Relaxed structures: LaAlO3/SrGeO3 on LSAT(001)

Each layer is strained to the substrate's lattice, and an alloy is one ordered cell. In a superlattice, the layers' middles were held while the interfaces relaxed.

Bulk SrGeO3, strained in its (001) plane, started from a⁻a⁻c⁻ tilts (SrGeO3), relaxed in r2SCAN:
{"group": "Imma", "cell": {"a": 5.463, "b": 7.518, "c": 5.463}, "sites": [["Ge", "4a", 0, 0, 0], ["O", "4e", 0, 0.25, 0.019], ["O", "8g", 0.25, 0.0093, 0.75], ["Sr", "4e", 0, 0.25, 0.4994]]}

A superlattice of the two layers (11 Al, 13 Ge, 11 La, 72 O and 13 Sr atoms), relaxed in r2SCAN:
120
Lattice="5.463 0 0 0 5.463 0 0 0 44.9756" pbc="T T T"
O 4.082 1.382 0.151
O 4.08 4.083 0.151
La 2.715 0.001 1.86
O 2.554 2.731 1.869
La 5.462 2.732 1.86
O 0.164 5.462 1.854
O 4.095 1.369 3.597
O 4.093 4.096 3.597
Al 5.45 0 3.728
Al 2.744 2.732 3.754
O 1.368 1.367 3.866
O 1.367 4.095 3.866
La 2.732 0 5.603
O 5.244 0 5.6
La 0 2.731 5.603
O 2.95 2.732 5.607
O 1.365 1.366 7.308
O 1.366 4.098 7.308
Al 0 0 7.469
Al 2.732 2.732 7.469
O 4.097 1.365 7.631
O 4.098 4.097 7.631
O 0.233 0 9.337
La 2.73 0 9.337
La 0.002 2.731 9.337
O 2.499 2.732 9.337
O 4.097 1.365 11.043
O 4.098 4.097 11.043
Al 0 0 11.204
Al 2.732 2.732 11.204
O 1.365 1.366 11.365
O 1.366 4.098 11.365
La 2.733 0 13.072
O 5.23 0 13.072
O 2.964 2.731 13.072
La 5.461 2.732 13.072
O 1.363 1.368 14.784
O 1.366 4.098 14.784
Al 5.457 0 14.938
Al 2.737 2.731 14.938
O 4.093 1.361 15.088
O 4.096 4.098 15.088
O 0.203 0 16.802
La 0.005 2.731 16.805
O 2.535 2.732 16.801
La 2.73 5.462 16.826
O 4.108 1.379 18.558
O 4.107 4.085 18.558
Al 0.013 0 18.663
Al 2.711 2.731 18.662
O 1.341 1.388 18.783
O 1.34 4.074 18.783
Sr 2.727 0 20.507
La 5.457 2.731 20.476
O 5.324 0 20.589
O 2.897 2.732 20.588
O 1.348 1.387 22.311
O 1.348 4.077 22.311
Ge 5.449 0 22.423
Ge 2.742 2.731 22.423
O 4.109 1.377 22.522
O 4.11 4.085 22.522
O 0.139 0 24.3
Sr 2.729 0 24.308
Sr 0.008 2.731 24.316
O 2.6 2.731 24.302
O 4.098 1.364 26.096
O 4.098 4.099 26.096
Ge 0.005 0 26.182
Ge 2.73 2.731 26.182
O 1.368 1.365 26.262
O 1.368 4.097 26.262
Sr 2.737 0 28.066
O 5.352 0 28.058
O 2.845 2.732 28.058
Sr 5.46 2.732 28.067
Ge 0 0 29.939
O 1.366 1.366 29.869
Ge 2.732 2.732 29.939
O 1.366 4.097 29.869
O 4.097 1.366 30.009
O 4.097 4.097 30.009
O 0.104 0 31.818
Sr 2.728 0 31.818
Sr 0.003 2.731 31.818
O 2.627 2.732 31.818
O 4.097 1.366 33.628
O 4.097 4.097 33.628
Ge 0 0 33.698
Ge 2.732 2.732 33.698
O 1.366 1.366 33.768
O 1.366 4.097 33.768
Sr 2.735 0 35.578
O 5.359 0 35.578
O 2.836 2.731 35.578
Sr 5.46 2.732 35.578
O 1.365 1.365 37.38
O 1.366 4.098 37.38
Ge 0.001 0 37.462
O 4.098 1.365 37.527
Ge 2.731 2.731 37.457
O 4.098 4.098 37.527
O 0.112 0 39.342
Sr 2.727 0 39.334
Sr 0.005 2.731 39.334
O 2.619 2.731 39.326
O 4.095 1.37 41.131
O 4.093 4.094 41.131
Ge 5.458 0 41.235
Ge 2.737 2.731 41.204
O 1.373 1.369 41.291
O 1.371 4.091 41.291
O 5.35 0 43.082
Sr 0.003 2.731 43.068
O 2.867 2.731 43.085
Sr 2.736 5.462 43.068
Al 0.019 0 44.946
O 1.382 1.378 44.93
O 1.379 4.082 44.93
Ge 2.715 2.731 44.952
